Relaxed structures: amorphous Si53Al25Zn22 oxide

A learned potential made each cell by melting and quenching, and DFT then relaxed it at 0 K.

A cell of the glass, with its volume free (Al10O63Si20Zn8), relaxed in r2SCAN+rVV10:
101
Lattice="11.1168 0 0 0 11.1168 0 0 0 11.1168" pbc="T T T"
O 8.721 6.214 0.106
O 6.038 4.401 0.444
O 1.724 4.556 0.517
O 10.846 10.839 0.599
O 7.317 8.727 0.651
O 5.065 10.943 0.87
Zn 8.894 11.047 0.898
O 4.383 8.482 1.023
O 2.238 0.35 1.059
O 4.351 2.525 1.066
O 1.838 9.09 1.337
Al 3.521 10.06 1.27
Si 5.926 8.313 1.495
Si 1.02 10.48 1.575
Zn 2.709 2.199 1.733
O 6.255 6.769 1.741
Si 6.369 5.136 1.842
Al 9.173 5.822 1.838
O 10.625 4.935 1.868
O 7.536 0.424 1.961
Si 1.089 4.874 2.007
Si 6.055 11.038 2.21
O 9.282 7.502 2.343
O 7.856 4.87 2.373
Zn 2.823 7.992 2.726
O 6.115 9.408 2.743
O 1.582 3.542 2.798
O 1.568 6.23 2.823
O 5.271 4.813 2.979
O 3.441 10.111 3.101
O 0.536 10.664 3.127
O 5.28 0.736 3.391
O 2.665 1.467 3.677
O 4.336 7.331 3.752
Si 3.791 0.332 3.944
Si 9.213 7.8 3.898
Si 4.696 5.78 4.128
Al 1.437 2.574 4.26
O 10.853 2.298 4.448
Al 0.879 6.747 4.396
O 1.322 8.446 4.364
O 9.959 9.202 4.416
O 10.198 6.55 4.507
Si 0.385 9.768 4.486
O 3.425 4.926 4.587
O 7.808 8.026 4.62
Zn 5.86 8.391 4.644
O 5.706 6.073 5.357
O 3.791 0.17 5.551
O 8.448 2.33 5.598
Si 9.999 2.658 5.745
O 1.899 3.277 5.828
O 1.347 5.855 5.789
Si 2.568 4.793 5.927
O 0.534 10.617 5.88
O 8.088 5.55 6.106
O 5.767 9.646 6.147
O 6.19 1.112 6.165
Al 9.772 5.824 6.169
Zn 8.652 9.045 6.151
O 6.285 3.666 6.355
O 10.368 4.135 6.405
Si 6.577 5.257 6.482
Si 5.086 11.11 6.504
Si 7.146 2.325 6.601
O 10.719 1.748 6.986
O 9.995 7.389 6.953
Si 10.869 0.096 7.218
O 3.416 4.847 7.245
O 9.41 10.503 7.24
Zn 0.822 3.343 7.495
O 7.505 8.341 7.545
O 6.046 5.708 7.925
Al 5.99 9.246 7.989
O 7.711 2.135 8.086
O 4.808 10.916 8.077
Al 8.801 7.38 8.199
O 4.821 8.056 8.382
O 0.361 0.07 8.721
O 8.763 5.721 8.685
Al 3.524 4.492 8.93
Si 5.303 6.679 9.015
Zn 8.573 10.252 8.979
O 1.781 3.899 9.057
O 6.775 10.076 9.375
O 4.46 3.222 9.61
O 4.096 5.911 9.723
O 8.987 8.31 9.744
Al 7.943 2.167 9.781
Zn 5.541 0.267 9.955
Si 9.18 5.04 10.044
O 6.559 6.999 10.041
O 10.792 4.94 10.085
O 9.096 0.787 10.162
Al 10.918 0.798 10.221
O 8.601 3.62 10.4
Si 0.857 3.898 10.417
O 6.406 1.919 10.595
O 0.394 2.37 10.645
Si 7.859 7.627 10.707
Si 5.249 3.066 11.007

A cell of the glass, with its volume free (Al10O63Si20Zn8), relaxed in r2SCAN+rVV10:
101
Lattice="11.077 0 0 0 11.077 0 0 0 11.077" pbc="T T T"
O 2.732 2.446 0.154
Al 5.556 7.3 0.381
O 4.67 5.83 1.017
O 1.46 9.091 1.15
O 7.673 9.671 1.144
Si 8.501 4.373 1.176
O 9.094 5.854 1.181
O 6.879 4.421 1.316
Si 2.998 5.875 1.345
O 10.477 0.262 1.541
O 5.519 8.461 1.646
O 4.762 2.912 1.713
Al 2.728 2.735 1.939
O 9.181 3.237 2.006
O 5.745 0.104 2.084
O 1.05 2.293 2.051
O 2.749 4.499 2.104
Al 5.367 4.559 2.106
Si 6.389 9.705 2.183
O 2.789 7.15 2.311
Si 2.156 8.61 2.539
Si 0.175 1.135 2.715
Al 5.201 1.547 2.806
O 3.232 9.744 2.95
O 3.43 1.362 3.084
O 1.196 0.14 3.536
O 5.226 5.191 3.658
O 1.075 8.486 3.73
O 6.942 9.493 3.69
Si 2.784 0.001 3.795
Zn 9.301 3.395 3.821
O 10.309 1.673 3.887
O 5.992 2.211 4.175
O 10.768 4.271 4.837
Zn 0.453 2.449 5.2
O 8.032 3.617 5.226
Si 5.286 5.615 5.18
Si 0.542 8.4 5.236
Si 7.254 9.94 5.209
O 10.722 7.038 5.281
O 3.263 10.867 5.298
O 8.507 10.979 5.294
Si 6.538 3.004 5.444
O 6.601 6.487 5.462
Si 0.167 5.524 5.684
O 1.78 5.588 5.738
O 4.084 6.577 5.68
O 10.87 9.762 5.683
O 2.081 2.333 6.014
O 5.445 4.162 5.994
O 7.882 8.671 6.014
O 5.983 10.542 5.953
Si 9.814 10.889 6.231
O 1.857 8.165 6.284
O 10.26 1.394 6.453
Si 2.697 6.688 6.48
Al 4.432 10.848 6.585
Si 7.195 7.367 6.67
O 6.802 2.165 6.836
Zn 8.738 2.737 6.863
O 10.779 5.387 7.247
O 8.369 6.439 7.285
Si 2.378 1.65 7.42
O 4.023 1.331 7.479
O 1.528 0.255 7.745
O 6.178 7.774 7.819
O 9.577 10.563 7.826
Zn 5.324 2.734 7.898
Si 9.818 6.46 7.947
O 4.094 9.669 7.877
O 2.914 6.518 8.044
Zn 2.145 9.537 7.955
O 10.478 7.905 8.11
Zn 10.913 1.383 8.304
O 9.702 3.14 8.439
O 1.87 2.597 8.646
Al 5.333 8.862 8.85
Al 9.843 9.273 8.914
O 9.516 5.79 9.441
O 5.515 3.674 9.505
Si 9.846 4.132 9.703
Al 2.93 7.089 9.657
O 1.792 8.474 9.655
O 6.323 9.977 9.824
O 8.58 8.672 9.986
O 4.525 7.783 10.064
O 0.027 1.41 10.279
Al 1.282 2.719 10.295
Zn 6.723 4.885 10.274
O 10.925 9.972 10.279
O 0.184 4.053 10.415
O 8.732 0.152 10.49
O 8.519 3.855 10.634
Si 7.7 9.933 10.634
O 7.074 6.717 10.746
Zn 4.441 2.921 10.756
Al 8.963 6.973 10.917
Si 0.712 8.633 10.889
Si 10.266 0.272 11.04
O 2.38 6.104 10.963
O 10.649 7.572 11.061

A cell of the glass, with its volume free (Al8O61Si20Zn9), relaxed in r2SCAN+rVV10:
98
Lattice="11.0208 0 0 0 11.0208 0 0 0 11.0208" pbc="T T T"
O 5.19 6.857 0.058
Si 9.279 10.792 0.248
O 10.336 4.003 0.343
O 2.281 0.459 0.712
O 1.986 5.879 0.816
O 5.665 9.176 1.064
O 7.972 10.272 1.058
O 10.48 0.107 1.239
Si 7.31 8.783 1.17
O 6.324 2.615 1.275
Si 10.178 4.264 1.942
O 1.213 9.002 2.012
O 9.799 5.851 2.173
Si 2.444 0.634 2.27
Si 2.618 6.122 2.255
O 8.959 3.349 2.411
O 3.578 7.425 2.404
Si 0.158 10.189 2.374
O 0.608 3.761 2.515
O 7.608 8.021 2.548
O 2.865 2.145 2.636
Al 7.233 3.232 2.627
Zn 5.379 10.53 2.563
Zn 10.695 7.426 2.809
O 3.522 10.462 2.795
O 3.105 4.689 2.901
Zn 7.963 6.11 3.046
Al 2.696 8.817 2.99
O 1.09 0.286 3.142
O 10.028 9.318 3.09
Si 2.066 3.473 3.167
O 6.664 4.731 3.316
O 1.391 6.498 3.345
O 6.934 10.729 3.526
Zn 8.352 9.35 3.991
O 7.195 2.313 4.198
Si 7.378 0.791 4.69
O 1.773 3.157 4.733
O 2.291 8.54 4.676
O 8.667 5.657 4.842
Si 1.442 7.176 4.899
O 10.854 7.485 4.967
O 8.861 0.29 5.097
Zn 7.332 4.31 5.144
O 3.732 1.34 5.663
O 8.452 8.449 5.73
Al 2.06 1.768 5.796
Al 9.456 6.797 5.845
O 6.315 0.484 5.875
O 2.043 6.156 5.965
O 1.271 0.206 6.059
Zn 10.412 0.233 6.1
Zn 1.473 4.485 6.349
Si 4.957 0.951 6.587
O 5.952 8.607 6.919
O 1.436 2.779 7.146
O 7.171 3.985 7.147
O 10.452 6.078 7.115
Si 7.524 8.259 7.057
O 7.865 6.692 7.253
Zn 2.267 10.28 7.46
O 5.337 2.183 7.551
O 4.532 10.733 7.557
O 8.024 1.67 7.909
O 3.361 8.601 7.906
Si 4.875 9.203 7.979
O 10.508 0.675 8.055
Si 6.757 2.693 8.083
Al 7.453 5.354 8.273
O 8.127 9.055 8.351
Al 0.984 1.947 8.62
Si 10.928 6.574 8.551
O 1.06 7.651 8.684
Si 9.327 1.455 8.822
O 2.119 0.57 8.878
O 5.906 5.683 8.893
O 10.308 2.796 9.054
O 0.312 5.165 9.329
Al 2.658 7.634 9.272
O 8.649 4.754 9.36
O 3.324 5.984 9.405
O 9.671 7.158 9.382
O 5.463 9.027 9.479
O 6.616 2.96 9.661
Si 8.818 8.449 9.698
Si 10.058 4.243 9.835
O 1.876 2.775 9.984
Si 4.81 5.658 10.036
O 8.897 1.006 10.307
Al 2.846 1.304 10.337
O 9.775 9.587 10.309
Zn 2.057 4.576 10.518
O 4.528 1.615 10.598
O 3.225 8.576 10.656
O 4.696 4.247 10.843
O 7.745 8.002 10.843
Si 5.54 2.819 10.908
Si 4.794 8.413 10.868

A cell of the glass, with its volume free (Al10O63Si20Zn8), relaxed in r2SCAN+rVV10:
101
Lattice="10.9818 0 0 0 10.9818 0 0 0 10.9818" pbc="T T T"
O 3.705 10.713 0.007
O 2.048 1.705 0.199
O 4.381 2.315 0.207
Si 4.255 9.246 0.284
O 0.485 5.029 0.507
Si 4.506 3.865 0.633
O 5.81 9.255 0.733
O 8.645 5.313 0.8
O 10.736 8.707 0.785
O 6.305 6.597 0.863
O 3.131 4.448 1.219
Zn 1.487 8.204 1.264
Si 6.616 8.071 1.445
O 8.165 8.29 1.489
O 3.471 8.542 1.589
Si 1.534 1.589 1.771
O 0.402 2.732 1.821
O 5.691 4.126 1.814
O 0.849 0.142 1.883
Al 7.331 4.965 1.883
Si 9.688 8.551 1.949
Zn 10.132 4.178 2.119
Al 2.868 5.224 2.714
O 1.73 6.566 2.73
O 8.322 3.724 2.764
O 10.143 7.233 2.819
O 9.613 9.915 2.838
O 2.718 1.708 2.893
O 5.98 8.167 3.059
O 4.293 6.157 3.213
Al 4.094 7.901 3.174
Si 0.09 10.547 3.198
O 6.889 5.833 3.405
Al 5.318 4.674 3.608
Si 0.359 6.582 3.667
O 1.038 9.311 3.662
O 10.911 5.012 3.788
O 3.609 3.951 3.872
Si 6.854 7.244 4.187
O 10.899 0.645 4.341
Si 2.846 2.522 4.311
Al 7.99 3.023 4.333
O 8.292 7.867 4.468
O 6.309 3.718 4.695
O 3.702 8.48 4.725
O 7.399 1.437 4.758
O 1.409 2.942 4.806
O 0.688 7.111 5.136
O 9.639 2.952 5.175
Al 0.097 3.984 5.199
Al 0.687 8.84 5.317
O 3.724 1.725 5.452
O 6.116 7.119 5.63
O 7.454 9.957 5.645
Al 10.358 1.345 5.8
Si 8.624 8.842 5.761
O 10.111 9.336 5.826
Zn 5.473 2.507 5.973
Si 7.602 0.526 6.057
Si 3.38 8.823 6.25
O 1.913 9.524 6.364
O 0.521 4.59 6.749
Zn 2.897 0.52 6.85
O 9.025 0.747 6.765
O 0.791 1.26 6.928
O 7.666 5.465 6.909
Si 7.011 6.929 7.021
O 4.322 9.939 6.995
O 6.355 0.936 7.07
O 8.231 7.97 7.074
O 3.606 7.659 7.393
O 3.063 3.827 7.503
O 6.026 3.595 7.598
O 8.692 3.164 7.846
Si 1.576 4.247 7.881
Si 7.49 4.187 7.888
O 6.049 7.252 8.305
Al 4.987 8.804 8.341
Si 0.831 1.434 8.541
Si 6.165 0.634 8.72
Zn 4.476 3.496 8.692
O 2.337 0.838 8.914
O 0.968 3.059 8.892
O 4.68 1.36 9.02
O 1.601 5.489 8.972
Zn 2.638 7.266 8.959
O 6.047 10.041 8.965
Al 8.97 1.983 9.142
O 10.461 1.043 9.285
O 7.569 4.926 9.417
O 7.407 1.304 9.479
O 10.041 5.922 9.591
O 4.125 8.342 9.905
Zn 6.006 6.19 9.974
O 4.854 4.657 10.222
Si 0.584 6.005 10.22
Si 3.45 1.191 10.3
O 9.459 3.301 10.337
Si 8.996 4.867 10.279
O 1.449 7.358 10.439
Zn 0.482 3.162 10.85

A cell of the glass, with its volume free (Al10O63Si20Zn8), relaxed in r2SCAN+rVV10:
101
Lattice="11.1883 0 0 0 11.1883 0 0 0 11.1883" pbc="T T T"
O 1.405 6.748 0.032
Si 5.924 6.899 0.03
Si 2.346 3.656 0.081
Si 7.669 2.676 0.195
O 7.968 1.05 0.323
Si 0.394 8.031 0.298
O 6.564 5.444 0.385
O 3.698 2.928 0.577
O 9.153 5.535 0.749
O 2.199 0.228 0.811
O 5.164 0.555 1.307
O 1.435 4.268 1.254
O 5.535 7.592 1.409
Si 7.776 5.131 1.481
O 7.671 3.482 1.594
O 3.513 9.155 1.613
Al 1.556 5.972 1.745
Al 3.75 10.826 1.657
O 3.181 6.557 1.977
O 0.395 7.745 1.968
Si 4.149 7.826 2.232
Zn 3.986 2.166 2.297
Al 1.465 0.4 2.511
O 0.303 1.651 2.891
O 7.588 5.778 2.913
O 3.124 0.529 3.055
O 0.629 10.154 3.078
O 1 5.489 3.399
Si 0.362 8.606 3.406
Zn 0.979 3.384 3.512
Zn 10.142 0.667 3.631
O 2.969 3.28 3.574
O 5.337 4.279 3.85
O 4.534 8.036 3.778
Al 6.851 5.005 4.249
O 10.121 8.472 4.166
O 8.803 10.791 4.153
O 1.525 7.853 4.301
Si 3.919 4.096 4.549
Si 1.691 6.27 4.623
O 3.325 5.717 4.702
Si 9.009 9.41 4.938
O 7.849 3.901 5.089
Al 4.547 7.019 5.112
O 7.611 8.575 5.191
O 0.43 3.422 5.344
O 6.222 6.353 5.372
O 4.021 3.509 6.051
O 1.193 5.89 6.086
Si 7.253 7.385 6.223
O 9.054 2.072 6.506
Si 7.797 3.122 6.476
Si 0.596 4.433 6.535
O 9.502 9.689 6.451
O 8.623 6.594 6.554
O 3.983 7.401 6.694
O 6.341 2.464 6.781
O 0.236 0.58 6.874
O 2.196 9.483 6.911
O 10.392 4.851 7.247
Si 4.919 3.071 7.348
Si 10.16 1.372 7.452
Si 8.993 5.458 7.634
O 6.482 7.64 7.615
O 7.953 4.231 7.681
Si 3.216 8.505 7.673
O 1.461 3.822 7.79
Al 1.141 10.526 7.786
Si 9.589 9.875 8.041
Zn 5.11 6.325 8.148
O 5.117 4.426 8.273
O 4.391 9.452 8.291
O 9.237 0.295 8.365
O 4.262 2.021 8.394
O 11.065 9.577 8.533
O 10.662 2.332 8.672
Zn 4.162 0.131 8.828
O 2.545 7.522 8.773
O 8.481 9.017 8.82
Zn 6.271 9.174 8.979
Si 0.665 3.374 9.127
O 8.975 6.056 9.187
O 2.025 11.109 9.271
O 5.869 10.876 9.807
O 0.008 4.616 9.892
Zn 4.669 3.462 10.011
Al 8.722 7.699 9.951
Al 2.849 6.541 10.141
O 1.582 2.632 10.241
O 4.674 6.785 10.165
Zn 9.555 1.123 10.252
O 2.976 4.801 10.266
O 8.827 3.238 10.412
Al 9.608 4.829 10.435
O 7.051 7.793 10.472
O 6.206 2.487 10.698
Si 1.262 10.905 10.725
O 10.109 7.932 10.924
O 11.026 0.348 10.996
O 1.213 9.305 11.037
Al 6.209 0.692 11.129

A cell of the glass, with its volume free (Al8O61Si20Zn9), relaxed in r2SCAN+rVV10:
98
Lattice="10.7162 0 0 0 10.7162 0 0 0 10.7162" pbc="T T T"
O 7.04 6.624 0.043
Si 8.479 7.326 0.061
Si 1.439 9.407 0.346
O 1.518 7.718 0.42
Zn 4.508 8.892 0.425
O 9.632 6.309 0.636
Zn 3.079 1.522 0.681
O 6.357 10.122 0.687
O 3.699 3.363 0.903
O 6.145 4.261 0.938
O 8.447 8.645 1.01
O 0.818 3.273 1.454
O 2.123 5.521 1.543
O 3.774 7.705 1.722
Si 2.292 7.105 1.786
O 1.124 9.807 1.845
Si 4.862 3.99 1.887
Si 7.204 9.189 1.895
O 6.097 8.13 2.259
O 3.409 0.735 2.418
Al 9.38 5.782 2.373
Si 1.375 4.399 2.465
O 8.443 4.344 2.582
O 4.573 5.345 2.65
O 5.143 2.775 2.935
O 7.913 1.77 3.111
O 0.165 5.233 3.149
Al 5.139 6.916 3.128
Al 1.936 10.639 3.084
O 7.809 9.97 3.167
O 8.729 7.066 3.342
O 1.71 7.461 3.269
O 0.938 1.233 3.478
Si 4.475 1.424 3.457
O 2.319 3.772 3.627
O 5.62 0.353 3.723
Si 8.385 3.215 3.689
Si 7.238 0.548 3.967
O 9.935 3.022 4.368
O 6.406 6.428 4.38
O 2.533 9.668 4.442
O 4.068 7.49 4.465
Si 2.547 8.01 4.564
O 3.612 1.726 4.833
Si 0.226 1.804 4.757
Si 7.952 6.847 4.757
O 7.58 3.556 5.025
Si 2.684 3.116 5.067
Zn 10.443 4.957 5.131
O 10.207 0.601 5.54
O 7.375 0.834 5.538
O 1.345 2.5 5.743
O 8.959 5.953 5.707
O 3.592 4.108 5.924
Zn 5.621 7.498 5.907
O 7.638 8.013 5.9
O 1.855 7.677 5.987
O 1.192 5.161 6.249
Zn 3.223 10.449 6.167
Al 7.288 2.412 6.274
O 4.765 9.08 6.643
O 5.816 3.161 6.906
Si 10.646 0.057 6.999
Si 4.642 4.285 7.119
Si 1.432 6.497 7.077
Zn 9.141 7.537 7.123
O 1.514 10.464 7.114
O 5.016 5.9 7.255
O 9.699 9.545 7.48
O 7.809 2.303 7.974
O 0.116 6.915 7.977
O 3.917 0.253 8.084
O 10.415 1.201 8.112
Si 4.882 9.668 8.141
O 2.558 6.43 8.269
O 4.268 3.639 8.583
Al 4.211 6.73 8.636
Al 6.192 2.94 8.733
O 6.349 10.062 8.725
Zn 2.088 0.508 8.838
Al 9.115 1.843 9.022
O 6.82 4.501 9.189
O 4.512 8.398 9.157
Al 9.493 9.588 9.232
O 8.816 7.961 9.331
O 8.448 0.275 9.812
Zn 0.509 6.314 9.813
O 1.226 4.506 9.869
Si 6.79 0.23 10.011
O 6.102 1.67 9.969
Zn 3.171 4.368 10.01
O 0.34 9.763 9.961
O 1.693 1.92 10.12
O 4.657 5.855 10.103
O 9.824 2.874 10.185
Si 6.191 5.288 10.416
Si 0.641 3.13 10.541
O 2.875 10.11 10.635
